Relaxed point defects in ZnBeSe2 (P-4m2)

Each is one defect in a periodic cell, named by the atoms that it adds and removes. Nearby atoms may have rearranged, and its site needn't be the most stable one. Unless it was free, the lattice is the bulk crystal's, which may come from another functional.

Be in place of one Se atom (Be13Se23Zn12, charge +3, atomic moments summing to 0.4 μB), relaxed in r2SCAN+rVV10:
48
Lattice="-3.7986 -7.5973 -5.449 3.7986 -7.5973 5.449 -7.5973 3.7986 5.449" pbc="T T T"
Be -6.133 -5.785 -2.565
Se -5.701 -7.631 -1.555
Se -1.935 -7.624 -1.559
Se -5.651 -3.861 -1.612
Se -1.949 -3.851 -1.582
Se -1.895 -11.452 -1.501
Zn -3.827 -7.602 -0.022
Zn -7.726 -3.874 0.113
Zn -3.821 -3.884 0.103
Se -3.823 -9.513 1.441
Se -7.497 -1.912 1.433
Se -0.013 -9.508 1.469
Se -7.566 -5.783 1.487
Se -3.809 -5.774 1.514
Se -0.006 -5.756 1.494
Se -3.784 -1.93 1.461
Se 0.018 -1.858 1.513
Be 0.007 -11.465 2.562
Be -5.704 -9.492 2.671
Be -1.993 -9.439 2.665
Be -9.435 -5.758 2.709
Be -5.7 -5.759 2.741
Be -1.911 -5.724 2.717
Be -5.638 -1.959 2.717
Be -1.926 -1.946 2.693
Be -9.077 -1.965 2.886
Se -5.615 -11.414 3.878
Se -1.91 -7.623 3.92
Se 1.886 -7.612 3.925
Se -5.671 -3.85 3.917
Se -1.897 -3.824 3.901
Se -5.717 -0.039 3.911
Se -5.717 -7.667 3.967
Zn -7.549 3.466 5.171
Zn -7.58 -3.699 5.305
Zn -7.606 -7.698 5.426
Zn -0.024 -7.67 5.405
Zn -3.799 -7.581 5.402
Zn -3.772 -3.816 5.415
Zn -0.021 -3.796 5.396
Zn -3.812 -0.071 5.415
Zn -7.419 -0.016 5.578
Se -3.799 -5.713 6.912
Se -0.073 -5.737 6.851
Se -3.792 -1.939 6.919
Be -1.923 -5.75 8.125
Be -5.642 -5.651 8.11
Be -5.661 -1.921 8.134

Be in place of one Se atom (Be13Se23Zn12, charge +1, atomic moments summing to 0.5 μB), loosely relaxed in r2SCAN+rVV10:
48
Lattice="-3.7986 -7.5973 -5.449 3.7986 -7.5973 5.449 -7.5973 3.7986 5.449" pbc="T T T"
Zn -3.365 -6.733 -4.612
Be -5.961 -5.705 -2.549
Se -1.849 -11.473 -1.474
Se -5.663 -7.583 -1.505
Se -1.86 -7.613 -1.467
Se -1.881 -3.876 -1.532
Se -5.663 -3.829 -1.512
Zn -3.821 -11.284 -0.055
Zn -7.576 -7.587 0.034
Zn -3.767 -7.584 0.024
Zn -3.756 -3.868 0.015
Zn -7.589 -3.827 -0.007
Zn 0.08 -11.856 0.271
Se -0.001 -5.679 1.447
Se 0.01 -9.663 1.476
Se -3.804 -9.495 1.517
Se -7.574 -5.701 1.534
Se -3.81 -5.726 1.548
Se -7.462 -1.916 1.482
Se -3.74 -1.93 1.486
Se 0.042 -1.671 1.457
Be -1.887 -9.532 2.696
Be -1.871 -5.701 2.704
Be -9.494 -5.619 2.68
Be -9.319 -1.996 2.68
Be -5.621 -1.906 2.733
Be -1.83 -1.871 2.685
Be -5.692 -9.504 2.783
Be -5.707 -5.719 2.804
Se -1.894 -7.618 3.906
Se -1.879 -3.784 3.907
Se -5.732 -7.64 4.043
Se 1.993 -7.543 3.988
Se -5.667 -3.798 3.975
Se -5.661 0.024 3.958
Se -5.778 -11.329 4.085
Zn -0.005 -7.743 5.348
Zn -3.767 -7.613 5.444
Be 2 -5.776 5.388
Zn -3.755 -3.778 5.444
Zn -7.552 -3.874 5.482
Zn -7.582 0.113 5.467
Se 0.119 -5.714 6.802
Se -3.767 -1.897 6.946
Se -3.807 -5.689 6.954
Be -5.712 -5.812 8.141
Be -5.717 -1.932 8.097
Be -2.163 -5.627 8.416

Be in place of one Se atom (Be13Se23Zn12, charge -1, atomic moments summing to 0.5 μB), relaxed in r2SCAN+rVV10:
48
Lattice="-3.7986 -7.5973 -5.449 3.7986 -7.5973 5.449 -7.5973 3.7986 5.449" pbc="T T T"
Be -4.006 -6.114 -3.333
Se -5.533 -7.387 -1.779
Se -1.795 -7.697 -1.48
Se -1.883 -3.864 -1.511
Se -1.845 -11.49 -1.445
Se -5.798 -3.636 -1.439
Zn -3.746 -7.557 -0.067
Zn -7.514 -7.542 -0.117
Zn -3.802 -3.774 -0.058
Zn -7.686 -3.761 0.028
Zn -0.709 -12.08 0.731
Se -3.804 -9.446 1.437
Se 0.095 -1.903 1.43
Se -3.779 -1.846 1.432
Se -0.009 -9.687 1.51
Se 0.038 -5.761 1.467
Se -7.561 -5.711 1.459
Se -3.797 -5.676 1.451
Se -7.603 -1.869 1.502
Be -2.128 -12.885 2.554
Be -1.829 -1.833 2.583
Be -5.682 -9.417 2.713
Be -1.894 -9.404 2.705
Be -9.449 -5.793 2.744
Be -5.679 -5.774 2.743
Be -1.883 -5.665 2.663
Be -9.493 -2.033 2.704
Be -5.679 -1.902 2.68
Be 1.872 -9.525 2.753
Se -1.912 -3.714 3.843
Se -5.728 -11.356 3.906
Se -1.919 -7.521 3.924
Se -5.678 -3.813 3.911
Se -5.66 0.007 3.899
Se -5.831 -7.614 3.989
Se 1.993 -7.613 3.981
Zn -0.044 -3.735 5.35
Zn -3.892 -7.594 5.373
Zn 0.034 -7.53 5.372
Zn -3.778 -3.78 5.408
Zn -7.565 -0.034 5.427
Zn -7.522 -3.963 5.495
Zn -7.366 -11.011 5.677
Se -3.869 -5.685 6.906
Se -0.191 -5.618 6.878
Se -3.76 -1.856 6.861
Be -2.014 -5.663 8.148
Be -5.676 -1.949 8.175

Be in place of one Se atom (Be13Se23Zn12, charge -3, atomic moments summing to 0.6 μB), loosely relaxed in r2SCAN+rVV10:
48
Lattice="-3.7986 -7.5973 -5.449 3.7986 -7.5973 5.449 -7.5973 3.7986 5.449" pbc="T T T"
Be -3.75 -5.947 -3.55
Be -5.658 -5.462 -2.913
Be -1.918 -9.494 -2.718
Be -1.912 -5.724 -2.715
Se -5.714 -7.513 -1.567
Se -1.914 -11.417 -1.535
Se -1.843 -3.801 -1.464
Se -5.779 -3.705 -1.465
Se -1.806 -7.634 -1.448
Zn -3.801 -7.575 -0.099
Zn -3.804 -3.78 -0.081
Zn -7.547 -7.623 -0.024
Zn -7.681 -3.758 0.012
Zn 0.033 -7.744 0.076
Zn 0.018 -3.704 0.055
Zn -0.567 -12.138 0.493
Se -3.796 -9.465 1.443
Se -3.802 -5.682 1.447
Se -0.004 -9.66 1.491
Se -7.599 -5.697 1.477
Se -0.001 -5.714 1.459
Se -7.57 -1.88 1.522
Se -3.772 -1.873 1.462
Se 0.042 -1.779 1.46
Be -5.677 -9.463 2.719
Be -1.869 -9.459 2.705
Be 1.846 -9.527 2.727
Be -5.689 -5.763 2.72
Be -1.899 -5.683 2.683
Be 1.85 -5.731 2.735
Be -5.674 -1.892 2.695
Be -1.837 -1.822 2.674
Se -5.705 -11.412 3.868
Se -5.803 -7.609 3.948
Se -1.926 -7.559 3.934
Se 1.913 -7.63 3.91
Se -5.697 -3.812 3.929
Se -1.918 -3.757 3.892
Se -5.688 -0.002 3.944
Zn -3.903 -7.628 5.392
Zn 0.04 -7.56 5.4
Zn -3.801 -3.805 5.431
Zn -0.01 -3.786 5.391
Zn -7.499 -10.792 5.477
Se -3.84 -5.716 6.915
Se -0.08 -5.674 6.908
Se -3.818 -1.917 6.943
Be -1.937 -5.703 8.132

Se in place of one Zn atom (Be24Se49Zn23, charge +2), relaxed in r2SCAN+rVV10:
96
Lattice="0 7.5973 10.898 7.5973 -11.3959 0 7.5973 11.3959 0" pbc="T T T"
Zn 7.599 -0.003 0.016
Zn 3.823 3.815 0
Zn 7.599 3.787 0.004
Zn 3.878 0.002 0.058
Zn 11.315 -0.001 0.063
Se 7.598 -5.689 1.495
Se 3.809 -1.913 1.496
Se 7.597 -1.904 1.496
Se 11.383 -1.917 1.499
Se 3.81 1.915 1.5
Se 7.596 1.901 1.502
Se 11.383 1.916 1.497
Se 3.8 5.698 1.501
Se 7.597 5.692 1.506
Se 11.395 5.698 1.497
Se 7.598 -9.361 1.602
Se 7.598 9.369 1.589
Be 5.692 -5.694 2.715
Be 9.499 -5.694 2.717
Be 5.712 -1.897 2.728
Be 9.478 -1.899 2.731
Be 5.71 1.905 2.736
Be 9.479 1.907 2.736
Be 5.689 5.698 2.728
Be 9.503 5.698 2.724
Be 1.988 1.893 2.787
Be 13.203 1.894 2.783
Be 5.607 9.504 2.784
Be 9.585 9.506 2.784
Se 5.701 -3.8 3.94
Se 9.496 -3.8 3.943
Se 5.701 0.001 3.944
Se 9.496 0.001 3.945
Se 1.91 0 3.971
Se 13.289 -0.002 3.969
Se 1.903 3.803 3.952
Se 5.704 3.805 3.953
Se 9.496 3.807 3.953
Se 13.295 3.803 3.951
Se 5.701 7.6 3.962
Se 9.494 7.598 3.958
Zn 7.597 -3.79 5.427
Zn 7.598 0.029 5.43
Zn 3.812 3.783 5.447
Zn 3.778 7.602 5.445
Zn 11.417 7.606 5.438
Zn 7.598 15.166 5.447
Zn 3.829 0.013 5.459
Zn 11.368 0.014 5.458
Zn 7.6 3.799 5.452
Zn 11.388 3.787 5.45
Zn 7.599 7.59 5.467
Zn 7.598 11.383 5.466
Se 7.598 -5.704 6.921
Se 7.596 -1.889 6.925
Se 7.598 1.905 6.945
Se 11.394 1.902 6.95
Se 3.795 5.698 6.939
Se 7.598 5.695 6.949
Se 11.401 5.708 6.94
Se 3.796 9.495 6.948
Se 11.396 9.495 6.946
Se 7.597 13.286 6.946
Se 3.799 1.9 6.951
Se 7.597 9.488 6.951
Be 5.705 -1.809 8.117
Be 9.483 -1.802 8.117
Be 1.891 5.605 8.111
Be 13.307 5.603 8.115
Be 5.701 1.918 8.163
Be 9.491 1.92 8.165
Be 5.701 5.691 8.175
Be 9.491 5.694 8.175
Be 5.702 9.505 8.181
Be 9.49 9.505 8.18
Be 5.697 13.275 8.165
Be 9.494 13.278 8.166
Se 2.023 7.601 9.301
Se 13.171 7.585 9.305
Se 5.689 0.014 9.398
Se 9.514 0.018 9.399
Se 1.912 3.786 9.397
Se 5.703 3.802 9.396
Se 9.499 3.805 9.396
Se 13.286 3.78 9.396
Se 5.708 7.598 9.396
Se 9.491 7.598 9.397
Se 5.705 11.393 9.4
Se 9.493 11.395 9.399
Zn 7.603 0.078 10.844
Zn 7.598 15.112 10.845
Se 7.599 -3.793 10.887
Zn 3.817 3.784 10.894
Zn 7.601 3.813 10.884
Zn 11.384 3.781 10.896
Zn 11.38 11.413 10.89

Se in place of one Be atom (Be23Se49Zn24, charge +2), relaxed in r2SCAN+rVV10:
96
Lattice="0 7.5973 10.898 7.5973 -11.3959 0 7.5973 11.3959 0" pbc="T T T"
Zn 7.604 -0.01 0.01
Zn 11.385 -0.011 0.011
Zn 11.377 3.811 0.004
Se 7.359 -9.503 1.32
Se 4.025 1.901 1.326
Se 7.591 -5.68 1.501
Se 3.798 -1.916 1.501
Se 7.59 -1.897 1.507
Se 11.398 -1.896 1.511
Se 7.617 1.907 1.489
Se 11.365 1.902 1.488
Se 3.801 5.72 1.498
Se 7.596 5.697 1.497
Se 11.393 5.694 1.503
Se 7.598 9.484 1.507
Be 5.683 -5.686 2.726
Be 9.494 -5.55 2.665
Be 5.702 -1.908 2.73
Be 9.492 -1.87 2.719
Se 1.896 1.905 2.736
Be 9.491 1.904 2.749
Be 5.707 5.712 2.722
Be 9.491 5.667 2.719
Be 9.496 9.356 2.675
Be 5.688 9.488 2.731
Be 5.809 1.903 2.796
Be 13.175 1.897 2.788
Se 13.288 3.801 3.943
Se 5.699 7.597 3.95
Se 5.695 -3.798 3.951
Se 9.493 -3.749 3.966
Se 5.716 -0.002 3.955
Se 9.5 0.008 3.95
Se 13.282 -0.002 3.955
Se 5.71 3.809 3.95
Se 9.5 3.793 3.954
Se 9.492 7.546 3.963
Se 1.902 4.089 4.123
Se 9.5 11.121 4.125
Zn 7.582 -3.78 5.449
Zn 3.813 7.617 5.446
Zn 3.911 -0.018 5.531
Zn 7.623 0.007 5.464
Zn 11.375 0.004 5.464
Zn 3.911 3.834 5.524
Zn 7.617 3.804 5.461
Zn 11.383 3.804 5.457
Zn 15.093 3.827 5.518
Zn 7.59 7.579 5.452
Zn 11.399 7.577 5.451
Zn 7.492 11.376 5.528
Se 7.593 1.905 6.948
Se 11.396 1.904 6.943
Se 7.589 -5.665 6.963
Se 7.596 -1.892 6.952
Se 3.798 1.909 6.952
Se 3.806 5.737 6.969
Se 7.598 5.697 6.952
Se 11.389 5.696 6.955
Se 3.797 9.501 6.955
Se 7.587 9.467 6.967
Se 11.4 9.465 6.967
Se 7.592 13.3 6.951
Be 5.707 -1.899 8.179
Be 9.493 -1.895 8.156
Be 5.703 1.91 8.179
Be 9.495 1.926 8.159
Be 1.896 5.68 8.176
Be 5.713 5.689 8.18
Be 9.491 5.701 8.182
Be 13.277 5.694 8.177
Be 5.682 9.495 8.181
Be 9.492 9.493 8.188
Be 5.683 13.315 8.176
Be 9.492 13.298 8.184
Se 5.674 0.006 9.394
Se 9.495 0.011 9.376
Se 1.901 3.791 9.402
Se 5.693 3.797 9.403
Se 9.496 3.803 9.401
Se 13.294 3.805 9.404
Se 1.896 7.595 9.379
Se 5.714 7.592 9.394
Se 9.495 7.599 9.408
Se 13.271 7.597 9.397
Se 5.719 11.407 9.386
Se 9.498 11.399 9.391
Zn 7.593 0.12 10.821
Zn 3.796 7.473 10.821
Zn 3.802 11.518 10.819
Zn 7.593 18.869 10.822
Zn 3.798 3.776 10.897
Zn 7.595 3.822 10.885
Zn 11.395 3.825 10.888
Zn 7.612 11.411 10.894
Zn 7.598 15.177 10.895

One Be vacancy (Be23Se48Zn24, charge -2), relaxed in r2SCAN+rVV10:
95
Lattice="0 7.5973 10.898 7.5973 -11.3959 0 7.5973 11.3959 0" pbc="T T T"
Zn 3.79 -3.787 0.002
Zn 7.588 -3.819 0.009
Zn 11.401 -3.818 0.01
Zn 7.603 7.604 0.003
Zn 7.564 -7.666 0.056
Zn 3.825 0.069 0.063
Zn 15.167 0.072 0.065
Zn 3.83 3.73 0.056
Se 7.578 -9.493 1.545
Se 7.601 -5.701 1.505
Se 3.793 -1.904 1.501
Se 7.593 -1.901 1.494
Se 11.396 -1.899 1.496
Se 3.815 1.901 1.543
Se 7.619 1.903 1.487
Se 11.37 1.9 1.485
Se 3.79 5.695 1.504
Se 7.59 5.69 1.495
Se 11.399 5.695 1.495
Se 7.598 9.491 1.499
Be 5.707 -5.704 2.73
Be 5.683 -1.893 2.729
Be 9.492 -1.877 2.729
Be 5.677 1.9 2.658
Be 9.494 1.9 2.71
Be 13.309 1.899 2.656
Be 5.681 5.692 2.73
Be 9.493 5.673 2.721
Be 5.706 9.503 2.729
Be 9.492 -5.699 2.801
Be 9.492 9.494 2.792
Se 1.9 -0.038 3.9
Se 5.69 0 3.947
Se 13.302 0 3.946
Se 1.899 3.833 3.91
Se 5.69 3.797 3.945
Se 13.302 3.796 3.943
Se 5.697 -3.798 3.961
Se 9.496 -3.75 3.961
Se 9.496 0.013 3.955
Se 9.495 3.785 3.953
Se 9.498 7.544 3.955
Se 5.696 7.598 3.961
Zn 3.724 -0.029 5.389
Zn 7.578 -0.011 5.443
Zn 11.415 -0.008 5.442
Zn 0.071 3.832 5.398
Zn 3.725 3.833 5.398
Zn 7.576 3.79 5.437
Zn 11.416 3.79 5.435
Zn 7.672 11.367 5.388
Zn 7.6 -3.804 5.463
Zn 3.795 7.591 5.465
Zn 7.604 7.591 5.457
Zn 11.389 7.593 5.459
Se 3.786 1.899 6.897
Se 7.595 1.892 6.946
Se 11.394 1.894 6.947
Se 11.394 5.681 6.95
Se 7.591 9.494 6.947
Se 11.398 9.495 6.949
Se 7.606 13.295 6.896
Se 7.593 -5.696 6.964
Se 7.596 -1.898 6.963
Se 3.797 5.699 6.966
Se 7.596 5.683 6.951
Se 3.797 9.5 6.96
Be 5.665 1.895 8.145
Be 5.725 13.293 8.145
Be 9.493 13.3 8.135
Be 5.685 -1.901 8.183
Be 9.494 -1.897 8.213
Be 9.493 1.868 8.193
Be 1.895 5.737 8.201
Be 5.691 5.7 8.181
Be 9.494 5.686 8.178
Be 13.295 5.7 8.181
Be 5.704 9.494 8.182
Be 9.493 9.488 8.165
Se 5.694 0.012 9.385
Se 9.496 -0.006 9.447
Se 1.899 3.802 9.387
Se 5.689 3.79 9.394
Se 9.495 3.786 9.405
Se 13.3 3.79 9.396
Se 5.694 7.59 9.398
Se 9.495 7.587 9.399
Se 13.301 7.589 9.398
Se 5.7 11.409 9.385
Se 9.497 11.398 9.379
Se 1.897 7.613 9.454
Zn 7.585 7.601 10.894
Zn 11.408 7.599 10.892
Zn 7.593 11.394 10.883
Zn 11.4 11.395 10.885
